Relaxed point defects in Ge4Se3S (Pmn21)

Each is one defect in a periodic cell, named by the atoms that it adds and removes. Nearby atoms may have rearranged, and its site needn't be the most stable one. Unless it was free, the lattice is the bulk crystal's, which may come from another functional.

Ag in place of one Ge atom (AgGe31S8Se24, atomic moments summing to 0.5 μB), relaxed in r2SCAN:
64
Lattice="0 11.4668 0 -11.241 5.7334 0 0 5.7334 11.4569" pbc="T T T"
Ge -8.555 9.944 0.008
Ag -0.226 1.5 0.108
Ge -2.675 3.996 0.149
Ge -3.002 9.724 0.145
Ge -10.989 12.315 0.145
Ge -8.26 15.66 0.057
Ge -5.584 12.648 0.227
Ge -5.658 6.876 0.27
Se -8.422 9.833 2.62
S -5.471 12.598 2.646
Se -8.41 15.625 2.615
Se -2.789 4.063 2.716
S -5.463 6.864 2.712
Se -2.873 9.791 2.691
Se -11.064 12.661 2.663
Se -11.233 18.489 2.809
Ge -5.569 4.444 2.938
Ge -3.03 7.183 2.946
Ge -8.671 7.251 2.888
Ge -11.187 10.087 2.949
Ge -5.588 10.185 2.923
Ge -8.526 12.992 2.904
Ge -11.233 15.959 2.937
Ge -2.986 12.959 2.955
S -11.11 10.094 5.36
S -11.112 15.805 5.364
Se -8.551 7.122 5.469
Se -2.937 7.113 5.524
Se -5.555 10.026 5.531
Se -8.533 12.874 5.453
Se -2.947 12.855 5.537
Se -5.58 15.774 5.526
Ge -8.619 9.781 5.623
Ge -11.137 12.56 5.633
Ge -8.675 15.511 5.666
Ge -11.142 18.213 5.749
Ge -2.954 9.758 5.785
Ge -3 15.49 5.842
Ge -5.518 6.927 5.931
Ge -5.517 12.625 5.937
Se -8.547 9.834 8.194
Se -11.114 12.717 8.208
Se -8.705 15.556 8.245
Se -2.862 9.794 8.338
S -5.407 12.595 8.377
Se -3.07 15.54 8.418
Se -11.088 18.248 8.395
S -5.409 18.411 8.385
Ge -8.592 18.754 8.522
Ge -2.972 7.243 8.625
Ge -11.049 10.21 8.599
Ge -8.603 13.061 8.612
Ge -5.619 16.005 8.622
Ge -5.413 10.171 8.667
Ge -3.042 12.988 8.689
Ge -10.909 15.986 9.519
S -10.679 21.888 11.028
Se -8.865 13.24 11.127
Se -2.836 7.195 11.231
Se -5.764 15.85 11.25
Se -8.544 18.897 11.196
Se -5.229 10.06 11.3
Se -3.184 12.912 11.291
S -0.694 14.503 11.263
